Relaxed surfaces of In3Ti3Pd2Li2Au (P3m1)

Miller indices refer to the conventional cell with roughly a = 4.4 Å, c = 10.8 Å. A slab's termination, or an adsorbate's site, needn't be the most stable one. Unless it was free, the lattice is the bulk crystal's, which may come from another functional.

A (11-20) slab (15 Au, 45 In, 30 Li, 30 Pd and 45 Ti atoms), relaxed in r2SCAN:
165
Lattice="13.3903 0 0 -0.101 18.9721 0 0 0 23.6605" pbc="T T F"
Li 2.17 4.773 6.042
Li 6.742 4.823 6.115
Li 2.216 11.17 6.1
Li 11.163 17.712 6.178
In 13.271 12.613 6.919
In 8.875 0.053 6.98
In -0.011 6.168 7.141
In 4.404 6.258 7.058
In 4.532 12.46 7.071
In 0.187 0.064 7.187
In 9.012 6.166 7.155
Li 8.885 9.7 7.173
In 8.996 12.902 7.19
Li 4.423 16.17 7.178
In 4.505 0.323 7.309
Au 6.788 1.976 7.334
Ti -0.025 9.471 7.321
Au 11.225 14.595 7.27
Ti 8.912 15.984 7.336
Au 2.214 8.058 7.355
Ti 4.486 9.516 7.45
Pd 2.191 14.131 7.45
Ti 0.05 16.02 7.379
Pd 11.184 1.601 7.496
Pd 2.28 1.844 7.48
Ti 4.453 3.31 7.453
Ti 9.042 3.317 7.51
Pd 6.65 7.763 7.543
Pd 6.688 14.204 7.524
Pd 11.239 7.764 7.589
Ti 0.033 3.118 7.674
Ti 6.724 0.079 9.328
Ti 11.122 12.668 9.255
Ti 4.505 14.263 9.323
Ti 2.237 0.062 9.446
Ti 2.211 6.259 9.408
Ti 8.97 7.913 9.408
In 11.159 9.641 9.447
Au 0.009 11.153 9.424
Pd 8.971 11.193 9.434
Ti 2.297 12.645 9.363
Ti 6.696 12.558 9.398
Li 0.049 14.241 9.351
In 6.682 16.071 9.403
Ti 11.476 0.159 9.463
Li 9.066 1.531 9.498
Ti 11.191 6.199 9.549
Ti 6.779 6.293 9.486
Li -0.028 7.826 9.502
Li 4.509 7.821 9.506
In 6.725 9.61 9.54
Pd 4.469 11.103 9.548
Li 8.849 14.293 9.543
In 2.265 15.983 9.472
Pd 0.01 17.438 9.54
Pd 4.451 17.593 9.484
Au 8.964 17.599 9.501
Pd 0.066 4.815 9.621
Au 4.468 4.8 9.646
In 2.264 9.562 9.584
In 11.165 15.961 9.568
Li 4.472 1.671 9.693
In 2.192 3.194 9.729
In 11.255 3.215 9.716
In 6.778 3.261 9.7
Pd 8.991 4.785 9.657
Pd 2.286 14.243 11.625
Pd 6.702 14.405 11.564
In 0.211 0.089 11.73
Pd 6.783 7.911 11.709
Pd 11.198 8.082 11.669
Ti -0.01 9.561 11.709
Li 11.084 11.257 11.694
In 8.726 12.638 11.696
In 0.029 12.771 11.653
Au 11.075 14.205 11.71
Ti 0.131 15.899 11.71
Ti 4.384 15.859 11.714
Ti 8.879 15.887 11.73
Li 6.583 17.579 11.726
In 4.327 0 11.777
In 9.028 0.118 11.809
In 13.227 6.323 11.835
Au 2.188 7.885 11.782
Ti 8.88 9.53 11.771
Ti 4.613 9.573 11.773
Li 2.324 11.249 11.764
In 4.595 12.731 11.778
Li 11.227 17.566 11.753
Au 6.684 1.558 11.865
Pd 11.283 1.591 11.942
Ti 4.484 3.238 11.914
Ti 9.123 3.249 11.86
Ti 13.37 3.221 11.872
Li 2.189 4.928 11.884
Li 6.827 4.915 11.888
In 4.528 6.442 11.857
In 9.097 6.407 11.895
Pd 2.308 1.767 12.002
Li -0.028 7.996 13.914
In 2.274 9.62 13.937
In 6.758 9.577 13.908
In 11.128 9.606 13.89
Pd 4.507 11.088 13.95
Au 0.035 11.22 13.92
Li 8.87 14.192 13.934
In 2.265 15.843 13.865
In 6.599 15.813 13.851
In 11.162 15.86 13.92
Pd -0.015 17.388 13.934
Pd 8.939 11.193 13.962
Ti 6.618 12.659 14.019
Li 0.058 14.135 13.988
Pd 4.474 17.438 13.975
Au 8.873 17.416 14
Li 4.462 1.499 14.108
Li 9.031 1.527 14.147
In 6.757 3.268 14.053
In 11.255 3.329 14.112
Pd 8.985 4.758 14.063
Pd 0.059 4.945 14.124
Ti 11.124 6.392 14.146
Ti 11.113 12.636 14.149
Ti 2.457 12.765 14.074
Ti 2.201 18.81 14.067
Ti 0.109 1.596 14.215
In 2.287 3.403 14.191
Au 4.572 4.937 14.156
Ti 6.98 6.483 14.162
Li 4.572 7.885 14.156
Ti 6.618 18.893 14.21
Ti 11.186 18.922 14.154
Ti 2.228 6.403 14.296
Ti 8.931 9.407 15.862
Ti 4.452 15.74 15.904
Pd 2.349 1.449 15.982
Pd 2.21 14.214 16.042
Pd 6.699 14.392 16.05
Ti 0.011 15.858 16.042
Pd 11.184 1.43 16.072
Pd 6.693 7.929 16.122
Pd 11.182 8.169 16.084
Ti -0.017 9.689 16.121
Ti 4.557 9.699 16.119
Ti 8.849 15.833 16.14
Au 6.74 1.72 16.247
Ti 4.513 3.212 16.242
Ti 8.991 3.249 16.168
Au 11.121 14.42 16.211
In 0.021 6.666 16.298
Au 2.312 8.321 16.285
In 4.587 12.661 16.318
In 8.769 12.655 16.311
Li 0.035 3.476 16.389
In 9.092 6.348 16.397
In 0.05 18.742 16.428
In -0.032 12.654 16.462
In 4.392 18.813 16.452
In 8.832 18.867 16.549
In 4.366 6.372 16.647
Li 6.75 5.053 17.377
Li 2.296 11.301 17.38
Li 11.044 11.328 17.353
Li 6.587 17.406 17.518
Li 11.142 17.407 17.458
